Relaxed structures: GaN/In0.125Al0.8125Ga0.0625N on GaN(10−10)

Each layer is strained to the substrate's lattice, and an alloy is one quasirandom cell.

A superlattice of the two layers (Al26Ga34In4N64), relaxed in r2SCAN:
128
Lattice="10.362 0 0 0 6.364 0 0 0 21.8873" pbc="T T T"
N 5.841 4.769 0.846
Ga 3.945 1.592 0.946
N 5.898 1.593 0.875
Ga 9.019 1.59 0.913
N 0.68 4.772 0.856
Ga 3.876 4.772 0.877
Ga 9.067 4.772 0.869
N 0.592 1.59 1.078
N 3.252 3.185 1.824
Ga 6.479 3.196 1.813
N 8.427 3.2 1.826
Ga 6.478 6.349 1.808
N 8.426 6.344 1.826
N 3.252 6.36 1.823
Ga 1.288 3.202 1.864
Ga 1.289 6.343 1.862
N 0.657 3.196 3.697
Ga 3.886 3.184 3.663
N 5.839 3.184 3.654
Ga 9.067 3.186 3.668
N 0.657 6.349 3.696
Ga 3.887 6.362 3.663
N 5.84 6.362 3.652
Ga 9.067 6.359 3.667
Ga 1.292 1.591 4.595
N 3.248 1.591 4.582
Ga 6.477 1.591 4.58
N 8.431 1.591 4.59
Ga 1.296 4.773 4.617
N 3.248 4.773 4.576
Ga 6.478 4.773 4.582
N 8.426 4.773 4.596
N 0.658 1.592 6.438
Ga 3.883 1.592 6.425
N 5.839 1.592 6.425
Ga 9.066 1.591 6.438
N 0.65 4.773 6.441
Ga 3.891 4.773 6.403
N 5.842 4.772 6.423
Ga 9.063 4.773 6.436
N 3.249 3.198 7.325
N 3.248 6.349 7.324
Ga 6.476 6.363 7.349
Ga 1.294 3.187 7.354
Ga 6.476 3.184 7.354
N 8.427 3.183 7.366
Ga 1.294 6.359 7.353
N 8.427 6.363 7.364
N 5.843 0 9.192
N 0.651 3.204 9.187
Ga 3.883 3.207 9.16
N 5.845 3.184 9.204
Ga 9.063 3.195 9.21
N 0.65 6.343 9.185
Ga 3.883 6.342 9.157
Ga 9.063 6.351 9.207
N 3.188 1.592 9.939
Ga 1.251 1.591 10.075
Ga 6.527 1.588 10.099
N 8.479 1.59 10.148
Ga 1.294 4.774 10.14
Ga 6.466 4.779 10.144
N 3.268 4.775 10.171
N 8.432 4.774 10.177
N 0.644 1.589 11.932
In 3.88 1.59 11.921
Al 9.068 1.583 11.949
N 6.006 1.553 11.966
N 0.617 4.776 11.988
Al 3.844 4.779 11.989
N 5.783 4.815 11.991
Al 9.071 4.777 11.962
Al 1.24 0.012 12.829
Al 1.238 3.171 12.826
N 8.491 3.185 12.832
N 8.433 6.355 12.834
Ga 6.523 3.198 12.856
N 3.151 3.297 12.92
N 3.146 6.252 12.925
Al 6.521 6.351 12.862
Al 3.92 0.012 14.642
Al 9.022 0.028 14.644
N 0.55 0.152 14.569
N 0.562 3.033 14.572
Al 3.909 3.172 14.646
Al 9.035 3.152 14.649
N 5.866 0.01 14.659
N 5.842 3.174 14.698
N 3.401 4.777 15.425
Al 1.271 1.59 15.534
N 3.24 1.59 15.549
In 1.278 4.777 15.502
Al 6.516 4.772 15.53
N 8.46 4.77 15.524
Al 6.461 1.592 15.564
N 8.382 1.591 15.555
N 0.633 1.592 17.348
Al 9.067 1.594 17.34
Al 3.832 1.595 17.384
N 5.785 1.63 17.354
N 6.061 4.739 17.355
In 3.929 4.771 17.442
Al 9.028 4.764 17.368
N 0.589 4.77 17.497
N 8.489 0.019 18.239
N 8.431 3.155 18.239
Al 1.222 0.011 18.281
Ga 6.526 0.032 18.262
Al 1.223 3.17 18.281
Al 6.522 3.156 18.259
N 3.145 0.139 18.365
N 3.138 3.043 18.367
N 5.848 3.188 20.049
Al 9.014 3.193 20.048
N 0.544 3.297 20.024
N 0.555 6.249 20.029
Al 3.903 0.011 20.092
Al 3.914 3.17 20.085
Al 9.026 6.348 20.056
N 5.826 6.356 20.101
N 8.399 1.588 20.914
Al 1.268 4.77 20.933
N 3.217 4.769 20.903
Al 6.463 4.767 20.944
N 8.369 4.772 20.911
In 1.31 1.594 20.992
N 3.439 1.594 20.981
Al 6.461 1.593 20.952
